Relaxed point defects in Zn8Te2Se5S (P3m1)

Each is one defect in a periodic cell, named by the atoms that it adds and removes. Nearby atoms may have rearranged, and its site needn't be the most stable one. Unless it was free, the lattice is the bulk crystal's, which may come from another functional.

Zn in place of one Te atom (S7Se35Te13Zn57, charge -2), loosely relaxed in r2SCAN:
112
Lattice="-8.1184 -7.0307 0 -10.148 3.5154 0 -2.0296 3.5154 -26.6416" pbc="T T T"
Zn -10.095 -1.213 -26.625
Zn -16.314 2.284 -26.554
Zn -12.182 2.322 -26.619
Zn -10.114 5.822 -26.623
Zn -14.123 -1.201 -26.535
Zn -8.168 2.281 -26.547
Zn -4.051 2.328 -26.519
Zn -9.756 -0.856 -24.382
Te -12.411 2.383 -24.008
Te -9.988 5.738 -24.003
Te -13.846 -1.264 -23.91
Te -16.68 2.246 -23.934
Te -8.366 2.174 -23.918
Te -4.061 2.552 -23.923
Zn -14.501 1.107 -23.127
Zn -6.088 1.164 -23.148
Zn -7.871 4.564 -23.056
Zn -12.191 4.732 -23.085
Zn -8.879 -2.616 -22.915
Zn -10.636 0.792 -22.878
Zn -11.244 -1.771 -22.746
Te -14.234 1.2 -20.415
Te -6.092 1.185 -20.404
Te -12.169 4.707 -20.388
Te -8.104 4.71 -20.377
Te -12.154 -2.293 -20.277
Te -8.133 -2.322 -20.286
Te -10.161 1.209 -20.244
Zn -4.065 2.347 -19.365
Zn -18.268 -1.157 -19.327
Zn -6.088 -1.153 -19.331
Zn -14.22 -1.12 -19.338
Zn -12.218 2.366 -19.324
Zn -8.09 2.372 -19.325
Zn -10.14 -1.146 -19.206
Se -14.208 -1.15 -16.854
Se -4.06 2.35 -16.867
Se -18.263 -1.173 -16.845
Se -10.139 -1.155 -16.758
Se -6.085 -1.161 -16.846
Se -12.194 2.36 -16.841
Se -8.094 2.362 -16.841
Zn -16.227 -2.321 -16.072
Zn -12.186 -2.336 -16.084
Zn -8.099 -2.342 -16.063
Zn -14.211 1.187 -16.064
Zn -10.139 1.216 -16.08
Zn -6.073 1.181 -16.067
Zn -12.181 4.708 -16.073
Se -16.234 -2.334 -13.586
Se -12.184 -2.343 -13.593
Se -8.111 -2.345 -13.576
Se -14.204 1.174 -13.58
Se -10.145 1.182 -13.587
Se -6.088 1.177 -13.582
Se -2.029 1.182 -13.588
Zn -18.267 -1.177 -12.77
Zn -14.205 -1.176 -12.777
Zn -10.154 -1.175 -12.793
Zn -6.086 -1.174 -12.777
Zn -12.174 2.344 -12.791
Zn -4.06 2.345 -12.781
Zn -8.122 2.351 -12.781
S -8.116 -4.693 -10.426
S -14.205 -1.175 -10.433
S -10.146 -1.171 -10.444
S -6.084 -1.173 -10.433
S -12.176 2.342 -10.443
S -8.116 2.34 -10.436
S -4.052 2.343 -10.437
Zn -16.232 -2.345 -9.765
Zn -12.173 -2.341 -9.768
Zn -8.114 -2.343 -9.765
Zn -14.2 1.174 -9.764
Zn -10.15 1.178 -9.769
Zn -6.078 1.177 -9.771
Zn -2.026 1.165 -9.763
Se -16.231 -2.359 -7.311
Se -12.175 -2.354 -7.318
Se -8.115 -2.343 -7.311
Se -14.2 1.166 -7.316
Se -10.151 1.167 -7.319
Se -6.081 1.164 -7.321
Se -2.032 1.162 -7.309
Zn -12.182 -4.7 -6.489
Zn -8.119 -4.703 -6.502
Zn -14.202 -1.181 -6.501
Zn -10.157 -1.178 -6.501
Zn -6.076 -1.179 -6.497
Zn -12.177 2.329 -6.484
Zn -8.116 2.313 -6.502
Se -12.177 -4.69 -4.053
Se -8.106 -4.685 -4.075
Se -14.184 -1.168 -4.066
Se -10.176 -1.171 -4.067
Se -6.06 -1.17 -4.062
Se -12.18 2.33 -4.052
Se -8.105 2.287 -4.07
Zn -16.206 -2.379 -3.305
Zn -8.118 -2.299 -3.268
Zn -10.136 -5.859 -3.24
Zn -12.183 -2.353 -3.185
Zn -4.055 -2.349 -3.173
Zn -10.155 1.173 -3.201
Zn -6.062 1.162 -3.17
Se -16.206 -2.426 -0.907
Se -8.145 -2.318 -0.876
Se -10.116 -5.893 -0.832
Se -10.149 1.164 -0.772
Se -12.208 -2.362 -0.748
Se -4.065 -2.377 -0.735
Se -6.023 1.131 -0.736

Zn in place of one Te atom (S7Se35Te13Zn57, charge +1, atomic moments summing to 0.6 μB), loosely relaxed in r2SCAN:
112
Lattice="-8.1184 -7.0307 0 -10.148 3.5154 0 -2.0296 3.5154 -26.6416" pbc="T T T"
Zn -14.225 -1.191 -26.589
Zn -16.267 2.328 -26.585
Zn -8.096 2.301 -26.633
Te -13.9 -1.321 -23.972
Te -16.576 2.244 -23.963
Te -12.319 2.196 -24.016
Te -4.014 2.232 -24.044
Te -8.193 2.255 -23.986
Te -10.029 5.749 -24.046
Zn -11.523 -2.405 -23.27
Zn -8.809 -2.442 -23.34
Zn -14.448 1.05 -23.02
Zn -6.107 1.106 -22.973
Zn -12.088 4.556 -23.041
Zn -10.253 1.135 -22.941
Zn -7.915 4.621 -22.948
Zn -10.111 -1.004 -21.848
Te -12.162 -2.267 -20.424
Te -8.129 -2.264 -20.41
Te -14.266 1.242 -20.379
Te -6.075 1.276 -20.351
Te -12.154 4.714 -20.41
Te -8.093 4.772 -20.338
Te -10.159 1.33 -20.177
Zn -18.301 -1.12 -19.315
Zn -14.186 -1.072 -19.281
Zn -6.116 -1.059 -19.278
Zn -3.99 2.405 -19.326
Zn -12.289 2.422 -19.235
Zn -8.053 2.453 -19.217
Zn -10.153 -1.124 -19.145
Se -18.255 -1.136 -16.873
Se -14.177 -1.128 -16.851
Se -6.091 -1.131 -16.851
Se -4.044 2.388 -16.887
Se -10.133 -1.137 -16.764
Se -12.196 2.397 -16.815
Se -8.082 2.387 -16.802
Zn -16.211 -2.286 -16.041
Zn -12.173 -2.323 -16.021
Zn -8.085 -2.323 -16.017
Zn -14.215 1.214 -16.025
Zn -10.14 1.242 -16.038
Zn -6.046 1.21 -16.023
Zn -12.174 4.754 -16.032
Se -16.231 -2.317 -13.592
Se -12.183 -2.328 -13.578
Se -8.112 -2.327 -13.575
Se -14.207 1.194 -13.582
Se -10.144 1.193 -13.589
Se -6.077 1.19 -13.579
Se -2.021 1.196 -13.588
Zn -18.262 -1.163 -12.771
Zn -10.152 -1.16 -12.78
Zn -6.085 -1.162 -12.77
Zn -14.209 -1.15 -12.772
Zn -12.174 2.355 -12.788
Zn -8.118 2.362 -12.784
Zn -4.05 2.353 -12.772
S -8.116 -4.686 -10.437
S -14.206 -1.167 -10.437
S -10.142 -1.166 -10.444
S -6.089 -1.171 -10.436
S -4.048 2.346 -10.437
S -12.176 2.351 -10.449
S -8.113 2.352 -10.445
Zn -16.235 -2.331 -9.784
Zn -12.171 -2.335 -9.79
Zn -8.115 -2.344 -9.78
Zn -14.2 1.181 -9.786
Zn -10.148 1.185 -9.794
Zn -6.077 1.179 -9.79
Zn -2.019 1.173 -9.775
Se -16.238 -2.351 -7.315
Se -12.178 -2.35 -7.326
Se -8.121 -2.349 -7.312
Se -14.211 1.168 -7.324
Se -10.146 1.167 -7.329
Se -6.091 1.165 -7.327
Se -2.027 1.16 -7.307
Zn -12.186 -4.701 -6.55
Zn -8.118 -4.7 -6.539
Zn -14.208 -1.181 -6.549
Zn -10.156 -1.177 -6.548
Zn -6.09 -1.18 -6.541
Zn -12.177 2.32 -6.542
Zn -8.12 2.328 -6.546
Se -12.186 -4.698 -4.078
Se -14.206 -1.185 -4.078
Se -10.166 -1.205 -4.076
Se -6.082 -1.188 -4.069
Se -12.18 2.31 -4.074
Se -8.114 2.306 -4.077
Se -8.122 -4.713 -4.044
Zn -10.181 -5.892 -3.315
Zn -16.21 -2.382 -3.317
Zn -12.194 -2.359 -3.268
Zn -4.06 -2.362 -3.275
Zn -8.118 -2.331 -3.311
Zn -10.145 1.141 -3.31
Zn -6.076 1.156 -3.278
Se -10.189 -5.928 -0.824
Se -16.218 -2.426 -0.826
Se -12.232 -2.381 -0.788
Se -4.064 -2.388 -0.802
Se -8.127 -2.348 -0.809
Se -10.14 1.1 -0.837
Se -6.058 1.119 -0.805
Zn -8.129 -4.744 -0.656
Zn -2.008 -1.267 -0.034
Zn -10.207 -1.231 -0.011
Zn -8.116 2.227 -0.037

Zn in place of one Te atom (S7Se35Te13Zn57, charge -1, atomic moments summing to 0.6 μB), loosely relaxed in r2SCAN:
112
Lattice="-8.1184 -7.0307 0 -10.148 3.5154 0 -2.0296 3.5154 -26.6416" pbc="T T T"
Zn -14.141 -1.192 -26.568
Zn -16.317 2.307 -26.603
Zn -12.189 2.325 -26.632
Zn -8.169 2.294 -26.597
Zn -4.037 2.364 -26.569
Zn -10.123 5.855 -26.634
Zn -9.71 -0.897 -24.438
Te -16.627 2.32 -23.95
Te -12.36 2.287 -23.992
Te -10.041 5.854 -23.978
Te -13.898 -1.273 -23.925
Te -8.33 2.199 -23.945
Te -3.984 2.53 -23.944
Zn -14.498 1.099 -23.081
Zn -6.063 1.232 -23.085
Zn -12.149 4.655 -23.068
Zn -7.955 4.602 -23.013
Zn -11.338 -1.935 -22.866
Zn -10.481 0.819 -22.852
Zn -8.748 -2.455 -22.767
Te -14.246 1.174 -20.401
Te -6.09 1.182 -20.392
Te -12.174 4.679 -20.391
Te -8.116 4.69 -20.361
Te -12.164 -2.321 -20.317
Te -10.168 1.171 -20.256
Te -8.146 -2.339 -20.206
Zn -18.284 -1.209 -19.288
Zn -14.214 -1.155 -19.312
Zn -6.069 -1.146 -19.295
Zn -12.225 2.346 -19.315
Zn -4.055 2.341 -19.339
Zn -8.101 2.352 -19.312
Zn -10.192 -1.172 -19.174
Se -14.21 -1.165 -16.852
Se -4.058 2.342 -16.867
Se -12.191 2.351 -16.851
Se -18.27 -1.182 -16.832
Se -10.156 -1.166 -16.751
Se -6.087 -1.167 -16.839
Se -8.108 2.349 -16.85
Zn -12.195 -2.351 -16.05
Zn -16.233 -2.333 -16.059
Zn -14.207 1.177 -16.057
Zn -10.148 1.204 -16.058
Zn -6.079 1.181 -16.058
Zn -12.183 4.695 -16.052
Zn -8.107 -2.345 -16.045
Se -16.235 -2.337 -13.59
Se -12.188 -2.346 -13.582
Se -8.114 -2.345 -13.576
Se -14.206 1.173 -13.588
Se -10.147 1.182 -13.586
Se -6.092 1.176 -13.589
Se -2.033 1.177 -13.585
Zn -18.268 -1.18 -12.772
Zn -14.209 -1.173 -12.773
Zn -10.156 -1.174 -12.787
Zn -6.087 -1.175 -12.777
Zn -12.178 2.34 -12.785
Zn -4.066 2.34 -12.774
Zn -8.123 2.35 -12.776
S -8.117 -4.694 -10.431
S -14.207 -1.174 -10.433
S -10.146 -1.172 -10.444
S -6.085 -1.175 -10.436
S -12.177 2.341 -10.443
S -8.118 2.339 -10.436
S -4.053 2.341 -10.435
Zn -16.233 -2.344 -9.769
Zn -12.175 -2.341 -9.771
Zn -8.115 -2.345 -9.768
Zn -14.2 1.174 -9.768
Zn -10.152 1.177 -9.771
Zn -6.079 1.176 -9.777
Zn -2.026 1.164 -9.766
Se -16.23 -2.357 -7.309
Se -12.176 -2.352 -7.317
Se -8.115 -2.341 -7.309
Se -14.203 1.166 -7.315
Se -10.148 1.168 -7.316
Se -6.084 1.166 -7.322
Se -2.032 1.165 -7.307
Zn -12.185 -4.699 -6.503
Zn -8.116 -4.7 -6.511
Zn -14.202 -1.181 -6.505
Zn -10.158 -1.177 -6.508
Zn -6.077 -1.175 -6.504
Zn -12.177 2.33 -6.501
Zn -8.114 2.317 -6.508
Se -12.183 -4.695 -4.053
Se -8.108 -4.687 -4.073
Se -14.189 -1.166 -4.06
Se -10.179 -1.167 -4.064
Se -6.051 -1.164 -4.057
Se -12.181 2.332 -4.052
Se -8.11 2.296 -4.064
Zn -10.139 -5.858 -3.259
Zn -16.209 -2.375 -3.316
Zn -8.114 -2.299 -3.32
Zn -12.186 -2.357 -3.213
Zn -4.05 -2.352 -3.185
Zn -10.153 1.175 -3.22
Zn -6.076 1.17 -3.186
Se -16.219 -2.397 -0.908
Se -8.149 -2.285 -0.908
Se -10.12 -5.863 -0.835
Se -12.211 -2.349 -0.754
Se -10.145 1.171 -0.767
Se -4.055 -2.348 -0.73
Se -6.044 1.15 -0.732
Zn -8.081 -4.662 -0.052
